Relaxed structures from a DFT study of Co on Si's site at the Frank partial of interstitial type in Si (Fd-3m)

They can include metastable forms and reference structures, such as a clean host or a free molecule. Learned potentials proposed many of the starting structures, and made any amorphous part.

The defect in the dipole's cell (CoSi623, charge +1), relaxed in r2SCAN:
624
Lattice="20.0514 -20.3168 -0.0005 20.2121 20.3168 -0.0013 0 0 15.3992" pbc="T T T"
Si 25.359 -12.406 0.016
Si 25.373 -10.065 0.048
Si 18.659 -9.751 0.019
Si 14.13 -9.151 0.009
Si 20.907 -9.01 0.034
Si 14.144 -6.761 0.044
Si 30.118 4.036 0.026
Si 30.059 6.475 0.009
Si 25.589 6.784 0.036
Si 18.803 9.026 0.035
Si 25.595 9.179 0.002
Si 21.052 9.774 0.015
Si 14.331 12.397 0.02
Si 16.598 12.993 0.008
Si 27.658 -9.546 0.087
Si 27.651 -7.17 0.091
Si 20.93 -6.659 0.068
Si 29.916 -6.609 0.092
Si 23.208 -5.98 0.081
Si 16.381 -5.89 0.064
Si 29.927 -4.227 0.107
Si 23.25 -3.605 0.112
Si 16.395 -3.51 0.111
Si 25.536 -2.912 0.122
Si 11.804 -2.808 0.12
Si 18.677 -2.733 0.115
Si 21.067 2.753 0.114
Si 27.965 2.815 0.087
Si 23.351 3.529 0.102
Si 16.467 3.603 0.129
Si 23.353 5.912 0.057
Si 16.507 5.979 0.091
Si 9.783 6.55 0.123
Si 18.786 6.673 0.07
Si 12.048 7.132 0.108
Si 12.043 9.513 0.088
Si 14.326 10.052 0.052
Si 25.512 -0.49 0.193
Si 18.738 -0.362 0.18
Si 21.022 0.38 0.173
Si 14.178 2.893 0.159
Si 9.762 4.155 0.171
Si 27.747 0.314 0.259
Si 14.184 0.473 0.272
Si 11.918 -0.295 0.426
Si 8.283 -1.337 1.474
Si 5.994 -1.136 1.604
Co 31.437 -0.262 1.596
Si 5.932 1.125 1.661
Si 32.913 1.519 1.728
Si 3.818 1.953 1.749
Si 22.059 18.352 1.742
Si 19.698 -19.138 1.766
Si 6.382 -4.766 1.843
Si 8.5 -3.63 1.842
Si 35.706 -1.799 1.804
Si 33.544 -0.956 1.775
Si 37.758 1.991 1.754
Si 22.117 16.01 1.841
Si 19.912 19.17 1.768
Si 24.117 -16.067 1.875
Si 17.568 -15.983 1.854
Si 19.762 -15.198 1.867
Si 26.445 -13.262 1.941
Si 13.134 -13.096 1.886
Si 19.761 -12.866 1.904
Si 15.314 -12.177 1.9
Si 21.997 -12.144 1.921
Si 15.303 -9.832 1.932
Si 10.822 -9.563 1.898
Si 17.528 -8.993 1.949
Si 10.863 -7.183 1.891
Si 33.3 -4.746 1.906
Si 35.555 -4.145 1.881
Si 29.176 -0.716 1.919
Si 31.525 3.541 1.87
Si 6.363 4.731 1.899
Si 33.423 4.929 1.863
Si 28.878 7.199 1.893
Si 22.205 9.033 1.941
Si 28.911 9.585 1.894
Si 24.434 9.889 1.921
Si 17.698 12.167 1.92
Si 24.434 12.248 1.888
Si 19.933 12.892 1.898
Si 13.246 13.245 1.949
Si 26.618 13.223 1.868
Si 19.919 15.225 1.86
Si 28.743 -10.456 2.017
Si 22.02 -9.807 1.956
Si 24.297 -9.186 1.974
Si 30.996 -7.513 2.018
Si 24.322 -6.821 2
Si 17.538 -6.636 1.985
Si 26.606 -6.214 2.016
Si 12.987 -6.022 1.972
Si 19.801 -5.87 1.998
Si 26.657 -3.803 2.031
Si 12.975 -3.587 2.034
Si 19.834 -3.508 2.035
Si 28.945 -3.174 2.036
Si 22.127 -2.786 2.044
Si 15.239 -2.73 2.044
Si 24.528 2.745 2.026
Si 19.908 3.532 2.033
Si 26.798 3.597 2.006
Si 19.933 5.897 1.996
Si 26.758 6.04 1.959
Si 13.116 6.201 2.037
Si 22.197 6.67 1.977
Si 15.397 6.824 2.012
Si 8.698 7.483 2.033
Si 15.414 9.188 1.979
Si 17.686 9.827 1.956
Si 10.958 10.426 2.016
Si 22.184 -0.411 2.102
Si 24.475 0.345 2.131
Si 17.592 0.425 2.11
Si 17.616 2.8 2.055
Si 10.798 3.15 2.132
Si 13.079 3.795 2.075
Si 15.319 -0.337 2.169
Si 10.873 0.714 2.428
Si 8.813 -0.068 3.337
Si 34.493 1.941 3.477
Si 5.012 -1.926 3.551
Si 30.74 0.22 3.61
Si 36.686 1.211 3.64
Si 7.134 1.593 3.581
Si 20.721 -18.339 3.694
Si 32.32 -1.595 3.689
Si 2.854 -1.158 3.658
Si 36.809 -1.097 3.704
Si 2.81 1.155 3.673
Si 30.134 4.112 3.745
Si 18.89 18.367 3.688
Si 20.832 -15.999 3.787
Si 23.05 -15.267 3.803
Si 16.494 -15.216 3.794
Si 23.082 -12.954 3.843
Si 16.448 -12.891 3.824
Si 18.66 -12.088 3.835
Si 11.968 -10.205 3.829
Si 9.712 -6.533 3.806
Si 5.174 -4.215 3.759
Si 9.726 -4.142 3.79
Si 32.223 -3.897 3.832
Si 7.446 3.875 3.821
Si 34.546 4.243 3.776
Si 30.056 6.525 3.78
Si 32.151 7.752 3.812
Si 25.597 9.178 3.846
Si 27.757 10.246 3.815
Si 21.049 12.116 3.825
Si 27.792 12.614 3.797
Si 23.263 12.922 3.808
Si 16.601 12.989 3.83
Si 23.217 15.245 3.77
Si 16.61 15.316 3.785
Si 18.836 16.025 3.778
Si 25.361 -12.402 3.866
Si 25.376 -10.06 3.898
Si 18.666 -9.746 3.87
Si 27.66 -9.538 3.938
Si 14.133 -9.145 3.86
Si 20.915 -9.002 3.885
Si 27.65 -7.158 3.946
Si 14.146 -6.756 3.895
Si 20.943 -6.649 3.918
Si 29.906 -6.577 3.949
Si 23.226 -5.967 3.931
Si 16.383 -5.887 3.914
Si 28.029 2.849 3.922
Si 23.358 3.529 3.939
Si 23.356 5.912 3.901
Si 16.507 5.98 3.94
Si 18.786 6.673 3.918
Si 25.592 6.783 3.877
Si 18.804 9.027 3.882
Si 12.043 9.515 3.939
Si 21.053 9.774 3.862
Si 14.326 10.05 3.903
Si 14.334 12.394 3.871
Si 29.92 -4.18 3.975
Si 23.281 -3.588 3.959
Si 16.397 -3.508 3.961
Si 25.587 -2.907 3.969
Si 11.803 -2.808 3.969
Si 18.68 -2.731 3.963
Si 25.736 -0.497 4.009
Si 18.743 -0.361 4.023
Si 21.031 0.381 4.011
Si 21.073 2.753 3.956
Si 14.178 2.893 4.008
Si 16.467 3.604 3.977
Si 9.761 4.155 4.022
Si 9.782 6.551 3.974
Si 12.047 7.133 3.959
Si 28.133 0.332 4.127
Si 14.183 0.473 4.121
Si 11.916 -0.294 4.276
Si 8.279 -1.336 5.326
Si 5.989 -1.138 5.456
Si 33.687 -1.071 5.523
Si 5.927 1.123 5.511
Si 33.73 1.19 5.493
Si 31.463 1.474 5.506
Si 19.678 -19.137 5.602
Si 35.791 -1.932 5.602
Si 3.814 1.952 5.6
Si 37.734 1.999 5.584
Si 22.052 18.354 5.591
Si 19.901 19.168 5.614
Si 24.117 -16.067 5.726
Si 17.575 -15.98 5.713
Si 19.769 -15.198 5.721
Si 13.111 -13.166 5.735
Si 10.819 -9.557 5.75
Si 10.861 -7.18 5.742
Si 6.381 -4.766 5.692
Si 35.615 -4.235 5.728
Si 8.499 -3.63 5.692
Si 6.363 4.731 5.75
Si 33.361 4.832 5.712
Si 28.888 7.189 5.719
Si 28.913 9.58 5.73
Si 24.434 12.247 5.736
Si 19.935 12.89 5.746
Si 26.617 13.224 5.717
Si 19.919 15.222 5.706
Si 22.115 16.012 5.688
Si 26.445 -13.26 5.791
Si 19.765 -12.867 5.756
Si 15.29 -12.202 5.751
Si 21.999 -12.144 5.771
Si 15.292 -9.849 5.782
Si 22.021 -9.808 5.808
Si 24.296 -9.186 5.826
Si 17.521 -9.001 5.798
Si 17.537 -6.641 5.834
Si 12.986 -6.02 5.823
Si 19.802 -5.87 5.846
Si 33.327 -4.733 5.758
Si 26.803 3.607 5.84
Si 31.234 3.754 5.757
Si 19.934 5.897 5.843
Si 26.761 6.045 5.8
Si 22.199 6.669 5.822
Si 22.206 9.033 5.788
Si 15.416 9.188 5.829
Si 17.686 9.831 5.801
Si 24.435 9.888 5.768
Si 17.697 12.173 5.76
Si 13.248 13.256 5.792
Si 28.744 -10.452 5.867
Si 30.998 -7.5 5.865
Si 24.319 -6.822 5.856
Si 26.6 -6.213 5.876
Si 26.646 -3.806 5.904
Si 12.974 -3.586 5.884
Si 19.841 -3.506 5.88
Si 28.921 -3.163 5.944
Si 22.138 -2.782 5.885
Si 15.239 -2.73 5.892
Si 22.227 -0.406 5.908
Si 24.542 0.349 5.923
Si 24.539 2.748 5.855
Si 17.618 2.8 5.902
Si 19.91 3.532 5.877
Si 13.079 3.794 5.924
Si 13.117 6.201 5.887
Si 15.398 6.824 5.862
Si 8.699 7.486 5.883
Si 10.958 10.436 5.864
Si 15.32 -0.336 6.016
Si 17.594 0.425 5.953
Si 10.797 3.15 5.981
Si 28.891 -0.721 6.246
Si 10.868 0.713 6.279
Si 8.806 -0.067 7.19
Si 30.879 0.078 7.256
Si 5.005 -1.929 7.404
Si 7.122 1.592 7.436
Si 20.705 -18.343 7.541
Si 32.548 -1.576 7.479
Si 2.845 -1.16 7.511
Si 36.796 -1.131 7.535
Si 2.798 1.154 7.521
Si 36.796 1.183 7.534
Si 34.652 1.965 7.471
Si 18.886 18.36 7.543
Si 20.834 -16.003 7.64
Si 16.485 -15.208 7.64
Si 5.174 -4.219 7.61
Si 9.724 -4.141 7.641
Si 34.531 4.257 7.636
Si 27.792 12.61 7.643
Si 23.216 15.243 7.618
Si 18.849 16.017 7.632
Si 23.052 -15.269 7.655
Si 23.083 -12.955 7.693
Si 16.446 -12.888 7.673
Si 25.363 -12.4 7.716
Si 18.658 -12.089 7.684
Si 11.968 -10.212 7.675
Si 25.379 -10.057 7.749
Si 18.662 -9.749 7.72
Si 14.129 -9.148 7.709
Si 20.91 -9.006 7.735
Si 14.145 -6.757 7.743
Si 9.71 -6.531 7.657
Si 32.249 -3.866 7.674
Si 7.445 3.873 7.671
Si 29.972 4.21 7.677
Si 23.357 5.91 7.746
Si 30.003 6.591 7.673
Si 25.592 6.783 7.724
Si 32.141 7.743 7.66
Si 18.805 9.029 7.729
Si 25.596 9.178 7.695
Si 21.055 9.773 7.711
Si 27.759 10.241 7.66
Si 21.05 12.115 7.675
Si 14.334 12.397 7.718
Si 23.264 12.921 7.658
Si 16.61 12.963 7.691
Si 16.635 15.278 7.655
Si 27.664 -9.532 7.789
Si 27.661 -7.151 7.798
Si 20.934 -6.655 7.768
Si 29.923 -6.569 7.805
Si 23.213 -5.971 7.782
Si 16.382 -5.888 7.762
Si 29.941 -4.172 7.842
Si 23.262 -3.595 7.814
Si 16.398 -3.509 7.807
Si 25.548 -2.891 7.832
Si 11.803 -2.808 7.819
Si 18.682 -2.732 7.808
Si 21.049 0.381 7.834
Si 21.075 2.754 7.799
Si 27.926 2.837 7.802
Si 23.36 3.526 7.78
Si 16.47 3.603 7.825
Si 16.51 5.979 7.788
Si 9.782 6.55 7.823
Si 18.788 6.675 7.765
Si 12.047 7.133 7.807
Si 12.043 9.515 7.786
Si 14.325 10.052 7.752
Si 25.558 -0.467 7.93
Si 18.756 -0.36 7.856
Si 14.18 2.892 7.856
Si 9.76 4.153 7.871
Si 14.184 0.473 7.968
Si 11.917 -0.295 8.124
Si 27.808 0.314 8.072
Si 8.272 -1.338 9.176
Si 31.372 1.366 9.236
Si 5.981 -1.138 9.308
Si 33.725 -1.099 9.426
Si 5.91 1.123 9.366
Si 33.655 1.162 9.365
Si 22.045 18.351 9.447
Si 19.712 -19.143 9.481
Si 6.381 -4.774 9.545
Si 8.497 -3.632 9.543
Si 35.827 -1.938 9.477
Si 3.79 1.949 9.458
Si 37.78 1.99 9.48
Si 22.121 16.009 9.541
Si 19.892 19.162 9.475
Si 24.117 -16.072 9.576
Si 17.568 -15.985 9.557
Si 19.763 -15.201 9.568
Si 26.444 -13.263 9.64
Si 13.096 -13.186 9.582
Si 19.762 -12.869 9.605
Si 15.277 -12.214 9.599
Si 21.996 -12.147 9.621
Si 15.283 -9.858 9.631
Si 10.819 -9.56 9.599
Si 17.512 -9.009 9.647
Si 10.862 -7.182 9.591
Si 33.326 -4.73 9.602
Si 35.617 -4.24 9.578
Si 31.207 3.669 9.561
Si 6.362 4.729 9.598
Si 33.32 4.806 9.562
Si 28.85 7.232 9.604
Si 22.207 9.032 9.639
Si 28.897 9.606 9.599
Si 24.437 9.887 9.621
Si 17.703 12.158 9.619
Si 24.433 12.246 9.588
Si 19.937 12.887 9.598
Si 26.622 13.212 9.572
Si 13.25 13.257 9.642
Si 19.927 15.219 9.561
Si 28.745 -10.456 9.716
Si 22.017 -9.811 9.656
Si 24.292 -9.19 9.675
Si 31.003 -7.51 9.714
Si 24.312 -6.827 9.704
Si 17.528 -6.648 9.683
Si 26.592 -6.215 9.723
Si 12.986 -6.021 9.672
Si 19.791 -5.878 9.696
Si 26.628 -3.808 9.748
Si 12.975 -3.587 9.732
Si 19.824 -3.515 9.731
Si 22.112 -2.788 9.739
Si 15.241 -2.73 9.74
Si 24.492 2.749 9.726
Si 17.621 2.8 9.75
Si 19.913 3.533 9.726
Si 26.749 3.612 9.716
Si 19.936 5.899 9.693
Si 26.738 6.052 9.663
Si 13.118 6.199 9.735
Si 22.202 6.668 9.672
Si 15.399 6.822 9.71
Si 8.698 7.482 9.732
Si 15.417 9.185 9.677
Si 17.69 9.821 9.655
Si 10.96 10.428 9.713
Si 28.904 -3.169 9.794
Si 22.142 -0.411 9.786
Si 17.601 0.425 9.794
Si 24.404 0.351 9.818
Si 10.799 3.149 9.83
Si 13.08 3.793 9.773
Si 15.325 -0.336 9.86
Si 28.83 -0.73 10.066
Si 10.873 0.713 10.126
Si 8.812 -0.066 11.033
Si 30.829 0.07 11.085
Si 4.998 -1.928 11.256
Si 32.511 -1.574 11.347
Si 7.13 1.592 11.276
Si 34.595 1.953 11.331
Si 20.691 -18.347 11.431
Si 2.836 -1.161 11.368
Si 36.793 -1.129 11.415
Si 2.787 1.152 11.394
Si 36.751 1.184 11.395
Si 18.883 18.362 11.416
Si 20.832 -16.005 11.487
Si 23.05 -15.272 11.502
Si 16.476 -15.214 11.483
Si 23.08 -12.958 11.542
Si 16.439 -12.893 11.519
Si 18.652 -12.094 11.532
Si 11.966 -10.217 11.525
Si 9.711 -6.534 11.507
Si 5.173 -4.218 11.461
Si 9.726 -4.143 11.49
Si 32.241 -3.871 11.524
Si 7.446 3.873 11.52
Si 29.979 4.176 11.499
Si 34.52 4.249 11.476
Si 30.009 6.566 11.512
Si 32.136 7.737 11.508
Si 27.761 10.236 11.539
Si 21.048 12.115 11.529
Si 27.794 12.607 11.509
Si 23.262 12.921 11.511
Si 16.611 12.963 11.544
Si 23.214 15.244 11.474
Si 16.636 15.278 11.505
Si 18.848 16.018 11.483
Si 25.36 -12.405 11.565
Si 25.375 -10.063 11.597
Si 18.656 -9.754 11.568
Si 27.66 -9.54 11.635
Si 14.126 -9.151 11.559
Si 20.904 -9.012 11.583
Si 27.653 -7.16 11.643
Si 14.142 -6.761 11.593
Si 20.926 -6.661 11.617
Si 29.918 -6.585 11.648
Si 23.204 -5.98 11.63
Si 16.378 -5.891 11.613
Si 27.916 2.821 11.647
Si 23.342 3.534 11.649
Si 23.35 5.915 11.607
Si 16.51 5.979 11.639
Si 18.789 6.674 11.619
Si 25.586 6.789 11.589
Si 18.804 9.029 11.587
Si 25.594 9.181 11.553
Si 12.045 9.509 11.634
Si 21.055 9.772 11.563
Si 14.327 10.048 11.599
Si 14.337 12.391 11.564
Si 29.932 -4.193 11.679
Si 23.244 -3.604 11.661
Si 16.393 -3.512 11.659
Si 25.526 -2.905 11.677
Si 11.805 -2.809 11.668
Si 18.673 -2.734 11.661
Si 18.725 -0.362 11.72
Si 20.999 0.382 11.706
Si 21.06 2.755 11.66
Si 14.181 2.893 11.706
Si 16.471 3.602 11.675
Si 9.761 4.152 11.721
Si 9.782 6.548 11.672
Si 12.048 7.129 11.656
Si 25.509 -0.48 11.767
Si 14.19 0.473 11.817
Si 27.757 0.286 11.893
Si 11.922 -0.295 11.972
Si 8.281 -1.337 13.021
Si 31.302 1.354 13.098
Si 5.992 -1.138 13.152
Si 5.933 1.123 13.211
Si 35.766 -1.926 13.339
Si 33.66 -1.057 13.306
Si 33.596 1.202 13.258
Si 3.82 1.951 13.302
Si 22.037 18.356 13.308
Si 19.88 19.168 13.343
Si 19.639 -19.138 13.358
Si 24.117 -16.068 13.425
Si 17.565 -15.986 13.399
Si 19.762 -15.206 13.413
Si 13.097 -13.187 13.429
Si 15.277 -12.214 13.447
Si 10.819 -9.565 13.449
Si 10.862 -7.185 13.442
Si 6.381 -4.765 13.395
Si 33.331 -4.748 13.435
Si 35.612 -4.233 13.424
Si 8.5 -3.63 13.392
Si 37.68 1.99 13.37
Si 31.217 3.661 13.391
Si 6.363 4.73 13.448
Si 33.332 4.806 13.41
Si 24.433 12.247 13.439
Si 26.616 13.225 13.422
Si 19.917 15.224 13.418
Si 22.112 16.013 13.395
Si 26.444 -13.262 13.489
Si 19.756 -12.874 13.453
Si 21.99 -12.153 13.469
Si 15.284 -9.859 13.48
Si 22.01 -9.82 13.505
Si 24.283 -9.203 13.523
Si 17.513 -9.009 13.497
Si 17.528 -6.649 13.533
Si 12.985 -6.023 13.522
Si 19.791 -5.879 13.546
Si 19.932 5.897 13.547
Si 26.751 6.044 13.516
Si 22.196 6.67 13.529
Si 28.895 7.164 13.483
Si 22.204 9.033 13.493
Si 15.416 9.188 13.528
Si 28.917 9.562 13.465
Si 17.686 9.833 13.512
Si 24.433 9.889 13.474
Si 17.695 12.175 13.482
Si 19.933 12.891 13.452
Si 13.25 13.244 13.486
Si 28.744 -10.458 13.564
Si 31.003 -7.522 13.557
Si 24.298 -6.844 13.551
Si 26.574 -6.245 13.569
Si 26.595 -3.849 13.588
Si 12.974 -3.588 13.584
Si 19.823 -3.516 13.582
Si 28.861 -3.235 13.622
Si 22.11 -2.79 13.591
Si 15.238 -2.731 13.593
Si 22.131 -0.412 13.637
Si 24.502 2.749 13.58
Si 17.616 2.8 13.605
Si 19.906 3.532 13.585
Si 26.77 3.611 13.568
Si 13.081 3.794 13.623
Si 13.118 6.2 13.586
Si 15.399 6.824 13.561
Si 8.698 7.481 13.581
Si 10.96 10.42 13.56
Si 15.319 -0.337 13.718
Si 17.591 0.424 13.66
Si 24.391 0.351 13.663
Si 10.799 3.149 13.68
Si 28.765 -0.816 13.825
Si 10.876 0.713 13.975
Si 8.816 -0.069 14.884
Si 30.718 -0.061 14.869
Si 5.015 -1.926 15.101
Si 7.137 1.593 15.129
Si 20.722 -18.341 15.25
Si 32.463 -1.655 15.219
Si 2.858 -1.158 15.209
Si 2.812 1.154 15.224
Si 20.83 -16.001 15.336
Si 16.493 -15.214 15.327
Si 5.174 -4.215 15.31
Si 9.727 -4.143 15.34
Si 36.752 -1.099 15.259
Si 36.599 1.207 15.293
Si 34.383 1.952 15.315
Si 34.539 4.261 15.327
Si 27.792 12.613 15.349
Si 23.216 15.245 15.321
Si 18.831 16.029 15.338
Si 18.849 18.375 15.275
Si 23.048 -15.269 15.353
Si 23.079 -12.956 15.392
Si 16.443 -12.891 15.367
Si 18.655 -12.092 15.381
Si 11.966 -10.218 15.373
Si 9.712 -6.533 15.356
Si 32.236 -3.933 15.363
Si 7.447 3.875 15.37
Si 32.144 7.733 15.36
Si 27.757 10.245 15.372
Si 21.049 12.116 15.378
Si 23.262 12.923 15.359
Si 16.608 15.321 15.375
